Relaxed structures: Y(0001) on HfC(001) (rock salt structure)

The metal film is strained to fit the substrate, and the learned potential PET-MAD placed it. DFT then relaxed the substrate's upper half and the film's two nearest planes, with the rest of the film rigid.

The substrate's slab alone (40 C and 40 Hf atoms), relaxed in r2SCAN+rVV10:
80
Lattice="-6.5481 0 0 -3.2741 -16.3703 0 0 0 29.0803" pbc="T T F"
C -8.185 -14.734 5.5
C -4.911 -14.734 5.5
C -8.185 -11.46 5.5
C -4.911 -11.46 5.5
C -4.911 -8.186 5.5
C -1.637 -8.186 5.5
C -4.911 -4.912 5.5
C -1.637 -4.912 5.5
C -4.911 -1.638 5.5
C -1.637 -1.638 5.5
Hf -6.548 -13.096 5.581
Hf -3.274 -13.096 5.581
Hf -6.548 -9.822 5.581
Hf -3.274 -9.822 5.581
Hf -6.548 -6.548 5.581
Hf -3.274 -6.548 5.581
Hf -6.548 -3.274 5.581
Hf -3.274 -3.274 5.581
Hf -3.274 0 5.581
Hf 0 0 5.581
Hf -8.185 -14.733 7.819
Hf -4.911 -14.733 7.819
C -6.548 -13.096 7.819
C -3.274 -13.096 7.819
Hf -8.185 -11.459 7.819
Hf -4.911 -11.459 7.819
C -6.548 -9.822 7.819
C -3.274 -9.822 7.819
Hf -4.911 -8.185 7.819
Hf -1.637 -8.185 7.819
C -6.548 -6.548 7.819
C -3.274 -6.548 7.819
Hf -4.911 -4.911 7.819
Hf -1.637 -4.911 7.819
C -6.548 -3.274 7.819
C -3.274 -3.274 7.819
Hf -4.911 -1.637 7.819
Hf -1.637 -1.637 7.819
C -3.274 0 7.819
C 0 0 7.819
C -8.185 -14.734 10.132
C -4.911 -14.734 10.132
Hf -6.548 -13.096 10.107
Hf -3.274 -13.096 10.107
C -8.185 -11.46 10.132
C -4.911 -11.46 10.132
Hf -6.548 -9.822 10.107
Hf -3.274 -9.822 10.107
C -4.911 -8.185 10.132
C -1.637 -8.185 10.132
Hf -6.548 -6.548 10.107
Hf -3.274 -6.548 10.107
C -4.911 -4.911 10.132
C -1.637 -4.911 10.132
Hf -6.548 -3.274 10.107
Hf -3.274 -3.274 10.107
C -4.911 -1.637 10.132
C -1.637 -1.637 10.132
Hf -3.274 0 10.107
Hf 0 0 10.107
Hf -8.185 -14.734 12.359
Hf -4.911 -14.734 12.359
C -6.548 -13.096 12.435
C -3.274 -13.096 12.435
Hf -8.185 -11.46 12.359
Hf -4.911 -11.46 12.359
C -6.548 -9.822 12.435
C -3.274 -9.822 12.435
Hf -4.911 -8.185 12.359
Hf -1.637 -8.185 12.359
C -6.548 -6.548 12.435
C -3.274 -6.548 12.435
Hf -4.911 -4.911 12.359
Hf -1.637 -4.911 12.359
C -6.548 -3.274 12.435
C -3.274 -3.274 12.435
Hf -4.911 -1.637 12.359
Hf -1.637 -1.637 12.359
C -3.274 0 12.435
C 0 0 12.435

The strained film alone (36 Y atoms), relaxed in r2SCAN+rVV10:
36
Lattice="-6.5481 0 0 -3.2741 -16.3703 0 0 0 29.0803" pbc="T T F"
Y -6.868 -15.47 14.825
Y -3.594 -13.651 14.825
Y -6.868 -11.832 14.825
Y -3.594 -10.013 14.825
Y -6.868 -8.194 14.825
Y -3.594 -6.375 14.825
Y -6.868 -4.556 14.825
Y -3.594 -2.737 14.825
Y -0.32 -0.918 14.825
Y -4.727 -15.462 17.545
Y -8.001 -13.643 17.545
Y -4.727 -11.824 17.545
Y -8.001 -10.005 17.545
Y -4.727 -8.186 17.545
Y -1.453 -6.367 17.545
Y -4.727 -4.549 17.545
Y -1.453 -2.73 17.545
Y -4.727 -0.911 17.545
Y -6.873 -15.461 20.408
Y -3.599 -13.643 20.408
Y -6.873 -11.824 20.408
Y -3.599 -10.005 20.408
Y -6.873 -8.186 20.408
Y -3.599 -6.367 20.408
Y -6.873 -4.548 20.408
Y -3.599 -2.729 20.408
Y -0.325 -0.91 20.408
Y -4.69 -15.461 23.25
Y -7.964 -13.643 23.25
Y -4.69 -11.824 23.25
Y -7.964 -10.005 23.25
Y -4.69 -8.186 23.25
Y -1.416 -6.367 23.25
Y -4.69 -4.548 23.25
Y -1.416 -2.729 23.25
Y -4.69 -0.91 23.25
